Relaxed point defects in CuCd2GaSe4 (I-42m)

Each is one defect in a periodic cell, named by the atoms that it adds and removes. Nearby atoms may have rearranged, and its site needn't be the most stable one. Unless it was free, the lattice is the bulk crystal's, which may come from another functional.

Na in place of one Cd atom (Cd31Cu16Ga16NaSe64, charge -1), relaxed in r2SCAN+rVV10:
128
Lattice="11.6037 11.6037 0 -11.6037 11.6037 0 0 11.6037 11.7815" pbc="T T T"
Cu 5.793 5.805 0.009
Ga -8.705 8.718 0.014
Ga -2.899 8.696 0.013
Ga 2.904 8.692 0.002
Ga 8.698 8.709 -0.001
Cu -5.814 11.61 0.005
Cu 0.003 11.597 0.003
Cu 5.805 11.592 0.009
Ga -2.902 14.509 0.002
Ga 2.907 14.5 0.003
Cu -0.001 17.406 0.001
Cu 5.813 17.401 0.009
Se 1.457 4.358 1.243
Se 10.151 13.054 1.235
Se -1.447 7.237 1.292
Se 4.345 7.247 1.313
Se 1.455 10.143 1.306
Se -4.35 10.156 1.299
Se 7.264 10.152 1.316
Se -7.264 13.063 1.288
Se -1.445 13.055 1.298
Se 4.365 13.056 1.305
Se -4.35 15.956 1.308
Se 1.46 15.956 1.303
Se 7.277 15.955 1.297
Se -1.441 18.867 1.298
Se 4.36 18.862 1.296
Se 1.458 21.783 1.294
Cd 2.852 5.763 2.918
Cd 0.003 8.683 2.949
Cd 5.796 8.708 2.942
Cd -2.904 11.612 2.947
Cd 2.907 11.607 2.943
Cd 8.751 11.655 2.909
Cd -5.831 14.513 2.942
Cd -0.001 14.516 2.945
Cd 5.832 14.518 2.946
Cd -2.899 17.425 2.941
Cd 2.913 17.42 2.947
Cd -0.003 20.35 2.942
Cd -5.803 8.716 2.95
Cd -8.742 11.67 2.974
Na 11.601 14.51 2.951
Cd 8.752 17.369 2.979
Se 1.442 7.233 4.598
Se -1.455 10.148 4.587
Se 4.347 10.151 4.595
Se 7.268 13.049 4.593
Se -4.367 13.056 4.584
Se 1.444 13.051 4.586
Se -7.272 15.957 4.602
Se -1.456 15.96 4.591
Se 4.356 15.954 4.589
Se 7.248 18.847 4.574
Se -4.356 18.86 4.59
Se 1.443 18.863 4.578
Se -1.449 21.78 4.597
Se 4.345 21.771 4.577
Se 10.145 15.965 4.657
Se 1.455 24.656 4.656
Cu 2.897 8.689 5.882
Ga -0.004 11.599 5.889
Ga 5.814 11.604 5.878
Cu -2.904 14.501 5.885
Cu 2.904 14.504 5.885
Ga -5.808 17.405 5.88
Ga 0.004 17.412 5.888
Ga 5.811 17.408 5.89
Ga 11.558 17.409 5.903
Cu -2.892 20.319 5.878
Cu 2.91 20.309 5.874
Cu 8.695 20.297 5.88
Ga 0.052 23.203 5.899
Ga 5.795 23.203 5.891
Cu -2.893 26.106 5.917
Cu 2.906 26.099 5.922
Se 1.462 10.155 7.181
Se -1.446 13.054 7.19
Se 4.364 13.05 7.18
Se -4.348 15.961 7.178
Se 1.457 15.958 7.184
Se 7.255 15.961 7.197
Se -7.243 18.857 7.194
Se -1.448 18.859 7.185
Se 4.36 18.861 7.181
Se 10.152 18.887 7.22
Se 1.469 21.725 7.212
Se -4.342 21.759 7.187
Se 7.256 21.752 7.179
Se -1.432 24.638 7.205
Se 4.366 24.651 7.21
Se 1.454 27.58 7.202
Cd 0.012 8.721 8.845
Cd -2.914 11.614 8.833
Cd 2.898 11.623 8.83
Cd -5.801 14.527 8.831
Cd -0.001 14.52 8.844
Cd 5.81 14.506 8.827
Cd -8.708 17.421 8.845
Cd -2.903 17.417 8.832
Cd 2.908 17.421 8.832
Cd 8.698 17.424 8.838
Cd -5.798 20.321 8.836
Cd -0.004 20.313 8.844
Cd 5.804 20.315 8.835
Cd -2.896 23.218 8.841
Cd 2.901 23.206 8.84
Cd 0.007 26.118 8.824
Se 1.461 13.067 10.47
Se -1.478 15.949 10.468
Se 4.374 15.964 10.451
Se -4.357 18.86 10.485
Se 1.451 18.86 10.474
Se 7.241 18.857 10.492
Se -7.26 21.76 10.477
Se -1.46 21.752 10.49
Se 4.349 21.75 10.488
Se 10.137 21.753 10.467
Se -4.354 24.656 10.49
Se 1.449 24.658 10.488
Se 7.216 24.65 10.461
Se -1.455 27.558 10.479
Se 4.346 27.565 10.488
Se 1.45 30.47 10.497
Cu -0.01 11.612 11.75
Ga 2.901 14.556 11.773
Cu 0.001 17.402 11.756
Ga 8.697 26.064 11.773

One Ga vacancy (Cd16Cu8Ga7Se32, net moment 0.9 μB), relaxed in r2SCAN+rVV10:
63
Lattice="-11.6037 0 0 0 -11.6037 0 17.4055 17.4055 11.7815" pbc="T T T"
Ga -2.905 -8.734 0.044
Cu -0.018 -5.82 0.018
Ga -8.734 -2.906 0.044
Cu -5.82 -0.019 0.018
Cu -0.018 -0.018 0.078
Se -4.38 -7.26 1.313
Se 1.42 -7.286 1.31
Se -7.259 -4.38 1.313
Se -1.454 -4.353 1.311
Se -4.353 -1.455 1.311
Se -7.286 1.419 1.31
Se 1.435 -1.471 1.374
Se -1.47 1.435 1.374
Cd -2.897 -5.823 2.949
Cd 2.862 -5.817 2.95
Cd -5.822 -2.898 2.949
Cd -5.817 2.861 2.95
Cd -0.122 -2.845 3.048
Cd -2.844 -0.123 3.048
Cd 2.81 0.088 3.047
Cd 0.089 2.81 3.047
Se -4.366 -4.367 4.595
Se 1.429 -4.364 4.6
Se 4.326 -1.466 4.599
Se -4.363 1.428 4.6
Se -1.465 4.326 4.599
Se 4.33 4.329 4.595
Se -1.417 -1.418 4.733
Se 1.381 1.381 4.732
Cu -2.887 -2.888 5.843
Cu 2.85 2.85 5.843
Ga 5.783 -0.019 5.909
Ga -0.019 5.783 5.909
Ga 5.784 5.783 5.908
Cu 8.715 2.851 5.974
Cu 2.852 8.714 5.974
Se 10.184 1.382 7.086
Se 1.383 10.184 7.086
Se 4.326 1.429 7.218
Se 1.429 4.326 7.218
Se 7.237 4.329 7.222
Se 4.33 7.236 7.222
Se 10.138 7.24 7.218
Se 7.241 10.137 7.218
Cd 11.481 2.808 8.77
Cd 11.691 8.757 8.77
Cd 2.809 11.481 8.771
Cd 8.757 11.69 8.771
Cd 5.781 2.861 8.868
Cd 2.861 5.78 8.868
Cd 8.706 5.786 8.868
Cd 5.786 8.705 8.868
Se 10.133 10.132 10.443
Se 13.038 13.038 10.444
Se 4.344 4.344 10.504
Se 10.149 4.317 10.507
Se 7.223 7.223 10.504
Se 13.023 7.25 10.507
Se 4.317 10.148 10.507
Se 7.25 13.023 10.507
Cu 11.585 11.585 11.74
Ga 8.698 8.697 11.773
Ga 14.474 14.473 11.774
